Relaxed point defects in Lu2HfCaSe6 (C2/m)

Each is one defect in a periodic cell, named by the atoms that it adds and removes. Nearby atoms may have rearranged, and its site needn't be the most stable one. Unless it was free, the lattice is the bulk crystal's, which may come from another functional.

One Se vacancy (Ca5Hf5Lu10Se29, charge +2), loosely relaxed in r2SCAN:
49
Lattice="-8.9772 0 6.8637 0 11.9085 0 -7.9922 5.9542 -6.8648" pbc="T T T"
Hf -7.992 11.911 -6.821
Se -6.942 9.968 -5.319
Se -6.945 13.856 -5.317
Ca -9.047 5.955 -3.404
Ca -12.484 11.907 -3.412
Ca -5.687 11.909 -3.418
Se -11.271 5.954 -1.679
Se -7.846 4.048 -1.565
Se -7.853 7.862 -1.558
Se -14.816 11.908 -1.571
Se -7.99 11.91 -1.564
Se -4.628 5.954 -1.544
Se -14.687 7.809 -1.462
Se -11.252 9.989 -1.549
Se -4.434 10.011 -1.537
Se -11.255 13.824 -1.547
Se -4.437 13.81 -1.536
Se -14.683 16.008 -1.474
Hf -13.271 5.952 -0.242
Lu -10.115 3.922 0.034
Lu -3.442 3.995 0.033
Hf -6.812 5.955 0.045
Lu -3.444 7.915 0.036
Lu -10.12 7.986 0.044
Lu -6.767 9.943 0.004
Lu -13.573 9.961 -0.005
Hf -10.179 11.908 -0.014
Hf -3.398 11.912 0.032
Lu -13.578 13.86 -0.004
Lu -6.769 13.877 0.008
Se -12.556 4.104 1.49
Se -12.564 7.802 1.495
Se -2.221 1.899 1.565
Se -5.728 4.044 1.585
Se -8.99 5.953 1.586
Se -2.191 5.955 1.581
Se -5.73 7.866 1.589
Se -9.099 10.012 1.576
Se -2.214 10.011 1.556
Se -12.369 11.912 1.581
Se -5.543 11.912 1.6
Se -9.101 13.805 1.575
Ca -11.371 5.951 3.38
Ca -7.866 11.912 3.426
Se -10.112 4.118 5.247
Se -10.115 7.79 5.247
Se -10.116 11.91 5.363
Lu -9.101 2.178 6.686
Lu -9.094 9.731 6.674

One Se vacancy (Ca5Hf5Lu10Se29, charge +1, atomic moments summing to 0.3 μB), relaxed in r2SCAN:
49
Lattice="-8.9772 0 6.8637 0 11.9085 0 -7.9922 5.9542 -6.8648" pbc="T T T"
Hf -7.998 11.91 -6.82
Se -6.92 9.978 -5.294
Se -6.919 13.844 -5.295
Ca -8.978 5.954 -3.472
Ca -12.499 11.906 -3.416
Ca -5.692 11.908 -3.423
Se -11.299 5.953 -1.667
Se -7.858 4.051 -1.558
Se -7.861 7.857 -1.555
Se -11.261 9.997 -1.554
Se -7.996 11.908 -1.562
Se -11.263 13.814 -1.558
Se -4.597 5.96 -1.539
Se -14.676 7.836 -1.539
Se -4.459 10.001 -1.544
Se -14.8 11.909 -1.548
Se -4.46 13.815 -1.545
Se -14.672 15.979 -1.546
Hf -13.366 5.952 -0.217
Lu -10.156 3.937 0.011
Lu -3.405 3.973 0.026
Hf -6.794 5.956 0.023
Lu -3.404 7.938 0.04
Lu -10.154 7.962 0.02
Lu -13.581 9.935 0.001
Lu -6.781 9.933 -0.002
Hf -10.19 11.909 -0.016
Hf -3.412 11.909 0.015
Lu -13.58 13.882 0.002
Lu -6.781 13.883 0.001
Se -12.557 4.11 1.505
Se -12.56 7.797 1.507
Se -2.273 1.881 1.567
Se -5.722 4.048 1.568
Se -8.99 5.947 1.565
Se -2.194 5.952 1.589
Se -5.723 7.862 1.574
Se -9.114 10.005 1.557
Se -2.266 10.031 1.563
Se -12.375 11.908 1.567
Se -5.577 11.908 1.58
Se -9.113 13.813 1.559
Ca -11.317 5.953 3.411
Ca -7.896 11.912 3.418
Se -10.067 4.08 5.305
Se -10.071 7.826 5.307
Se -10.171 11.911 5.315
Lu -9.03 2.051 6.787
Lu -9.027 9.859 6.775

One Se vacancy (Ca5Hf5Lu10Se29), relaxed in r2SCAN:
49
Lattice="-8.9772 0 6.8637 0 11.9085 0 -7.9922 5.9542 -6.8648" pbc="T T T"
Lu -7.982 15.88 -6.852
Se -6.787 5.988 -5.287
Se -6.912 13.745 -5.307
Ca -5.721 11.836 -3.458
Ca -9.086 5.96 -3.431
Ca -12.448 11.899 -3.443
Se -7.863 4.052 -1.556
Se -11.389 5.957 -1.559
Se -4.598 5.961 -1.563
Se -14.655 7.844 -1.568
Se -8.004 11.883 -1.567
Se -14.764 11.952 -1.626
Se -11.25 13.805 -1.55
Se -4.482 13.78 -1.573
Se -7.874 7.859 -1.543
Se -11.298 10.004 -1.547
Se -4.444 9.992 -1.545
Se -14.654 15.961 -1.546
Lu -10.183 3.97 0.004
Lu -3.391 3.959 -0.031
Hf -6.787 5.945 0.007
Hf -13.574 5.959 -0.003
Lu -10.205 7.947 0.01
Lu -3.356 7.911 0.011
Lu -16.946 7.998 0.011
Lu -13.663 9.947 -0.043
Lu -6.781 9.923 0.004
Hf -10.211 11.892 0.002
Hf -3.391 11.913 0.011
Lu -13.575 13.881 0.002
Lu -6.794 13.876 -0.007
Se -5.704 4.043 1.545
Se -2.301 1.927 1.562
Se -12.5 4.057 1.558
Se -2.115 5.883 1.558
Se -8.983 5.965 1.565
Se -5.683 7.847 1.552
Se -12.55 7.888 1.552
Se -9.102 10.001 1.557
Se -2.314 10.001 1.561
Se -12.407 11.882 1.569
Se -5.573 11.912 1.573
Se -9.113 13.797 1.55
Ca -11.295 5.984 3.423
Ca -7.896 11.899 3.437
Se -10.057 4.037 5.281
Se -10.031 7.871 5.281
Se -10.153 11.937 5.339
Hf -8.952 5.938 6.793
